Relaxed surfaces of Al2W3N6 (P63/mcm)

Miller indices refer to the conventional cell with roughly a = 4.9 Å, c = 10.0 Å. A slab's termination, or an adsorbate's site, needn't be the most stable one. Unless it was free, the lattice is the bulk crystal's, which may come from another functional.

A (0001) slab (8 Al, 24 N and 12 W atoms), relaxed in r2SCAN:
44
Lattice="4.9367 0 0 -2.4684 4.2753 0 0 0 34.997" pbc="T T F"
Al 2.468 1.425 7.688
N 3.254 0.037 8.63
N 0.873 1.439 8.63
N 3.278 2.8 8.63
W -0.785 1.406 9.898
W 1.643 2.893 9.898
W -0.859 4.252 9.898
N 3.204 0.005 11.225
N 0.871 1.498 11.225
N 3.33 2.772 11.225
Al 2.468 1.425 12.421
Al 0 2.85 12.428
N 1.735 0 13.658
N -0.868 1.503 13.658
N 1.601 2.772 13.658
W 3.333 0 14.968
W 0.802 1.389 14.968
W -1.667 2.887 14.968
N 1.736 0 16.282
N -0.868 1.503 16.282
N 1.601 2.772 16.282
Al 2.468 1.425 17.499
Al 0 2.85 17.498
N 3.201 0 18.715
N 0.868 1.503 18.715
N -1.601 2.772 18.715
W 1.603 0 20.029
W -0.802 1.389 20.029
W 1.667 2.887 20.029
N 3.201 0 21.339
N 0.868 1.503 21.339
N -1.601 2.772 21.339
Al 2.468 1.425 22.569
Al 0 2.85 22.576
N -0.862 1.503 23.772
N 1.597 2.777 23.772
N -0.736 4.27 23.772
W 3.327 0.023 25.098
W 0.825 1.382 25.098
W 3.253 2.87 25.098
N -0.81 1.476 26.367
N 1.595 2.836 26.367
N -0.786 4.239 26.367
Al 0 2.85 27.309

A (0001) slab (8 Al, 24 N and 12 W atoms), relaxed in r2SCAN with the first 22 atoms held:
44
Lattice="4.9367 0 0 -2.4684 4.2753 0 0 0 33.7804" pbc="T T F"
Al 2.468 1.425 12.434
Al 0 2.85 12.434
N 1.736 0 13.651
N -0.868 1.504 13.651
N 1.6 2.772 13.651
W 3.332 0 14.966
W 0.802 1.389 14.966
W -1.666 2.886 14.966
N 1.736 0 16.282
N -0.868 1.504 16.282
N 1.6 2.772 16.282
Al 2.468 1.425 17.498
Al 0 2.85 17.498
N 3.2 0 18.715
N 0.868 1.504 18.715
N -1.6 2.772 18.715
W 1.604 0 20.031
W -0.802 1.389 20.031
W 1.666 2.886 20.031
N 3.2 0 21.346
N 0.868 1.504 21.346
N -1.6 2.772 21.346
Al 2.468 1.425 7.357
Al 0 2.85 7.357
N 3.217 0 8.562
N 0.86 1.489 8.562
N -1.609 2.786 8.562
W 1.607 0 9.891
W -0.804 1.392 9.891
W 1.665 2.883 9.891
N 3.202 0 11.21
N 0.868 1.503 11.21
N -1.601 2.773 11.21
Al 2.468 1.425 22.604
Al 0 2.85 22.604
N 1.742 0 23.783
N -0.871 1.509 23.783
N 1.597 2.767 23.783
W 3.329 0 25.159
W 0.804 1.392 25.159
W -1.664 2.883 25.159
N 1.683 0 26.259
N -0.841 1.457 26.259
N 1.627 2.818 26.259

A (11-20) slab (20 Al, 60 N and 30 W atoms), relaxed in r2SCAN:
110
Lattice="8.5507 0 0 0 10.1285 0 0 0 27.9458" pbc="T T F"
W 1.413 7.596 7.492
W 7.138 7.596 7.492
W 4.275 7.596 7.575
N 2.739 6.305 8.204
N 5.812 6.305 8.204
N 2.739 8.888 8.204
N 5.812 8.888 8.204
N 0 6.236 8.289
N 0 8.956 8.289
Al 1.441 0.004 9.188
Al 7.11 0.004 9.188
Al 1.441 5.06 9.188
Al 7.11 5.06 9.188
N 0 1.215 9.691
N 0 3.849 9.691
N 2.745 1.195 9.918
N 5.806 1.195 9.918
N 2.745 3.87 9.918
N 5.806 3.87 9.918
W 0 7.596 9.928
W 2.892 7.596 9.894
W 5.658 7.596 9.894
W 4.275 2.532 10.491
W 1.382 2.532 10.609
W 7.169 2.532 10.609
N 1.494 6.307 10.69
N 7.056 6.307 10.69
N 1.494 8.885 10.69
N 7.056 8.885 10.69
N 4.275 6.282 10.821
N 4.275 8.911 10.821
Al 2.86 0.028 11.51
Al 5.691 0.028 11.51
Al 2.86 5.036 11.51
Al 5.691 5.036 11.51
N 4.275 1.257 12.167
N 4.275 3.807 12.167
N 1.492 1.232 12.342
N 7.059 1.232 12.342
N 1.492 3.833 12.342
N 7.059 3.833 12.342
W 1.389 7.596 12.351
W 4.275 7.596 12.418
W 7.161 7.596 12.351
W 0 2.532 13.062
W 2.882 2.532 13.123
W 5.669 2.532 13.123
N 2.774 6.276 13.14
N 5.777 6.276 13.14
N 2.774 8.916 13.14
N 5.777 8.916 13.14
N 0 6.286 13.274
N 0 8.906 13.274
Al 1.423 0 13.973
Al 7.128 0 13.973
Al 1.423 5.064 13.973
Al 7.128 5.064 13.973
N 0 1.222 14.672
N 0 3.842 14.672
N 2.774 1.212 14.806
N 5.777 1.212 14.806
N 2.774 3.852 14.806
N 5.777 3.852 14.806
W 2.882 7.596 14.823
W 5.669 7.596 14.823
W 0 7.596 14.884
W 4.275 2.532 15.527
W 1.389 2.532 15.595
W 7.161 2.532 15.595
N 1.492 6.296 15.604
N 7.059 6.296 15.604
N 1.492 8.897 15.604
N 7.059 8.897 15.604
N 4.275 6.322 15.778
N 4.275 8.871 15.778
Al 2.86 5.093 16.436
Al 5.691 5.093 16.436
Al 2.86 10.1 16.436
Al 5.691 10.1 16.436
N 4.275 1.218 17.125
N 4.275 3.847 17.125
N 1.494 1.243 17.256
N 7.056 1.243 17.256
N 1.494 3.821 17.256
N 7.056 3.821 17.256
W 1.382 7.596 17.336
W 7.169 7.596 17.336
W 4.275 7.596 17.454
W 0 2.532 18.018
N 2.745 6.259 18.028
N 5.806 6.259 18.028
N 2.745 8.934 18.028
N 5.806 8.934 18.028
W 2.892 2.532 18.052
W 5.658 2.532 18.052
N 0 6.279 18.254
N 0 8.914 18.254
Al 1.441 5.069 18.758
Al 7.11 5.069 18.758
Al 1.441 10.124 18.758
Al 7.11 10.124 18.758
N 0 1.172 19.656
N 2.739 1.241 19.742
N 5.812 1.241 19.742
N 2.739 3.824 19.742
N 5.812 3.824 19.742
N 0 3.892 19.656
W 4.275 2.532 20.371
W 1.413 2.532 20.453
W 7.138 2.532 20.453
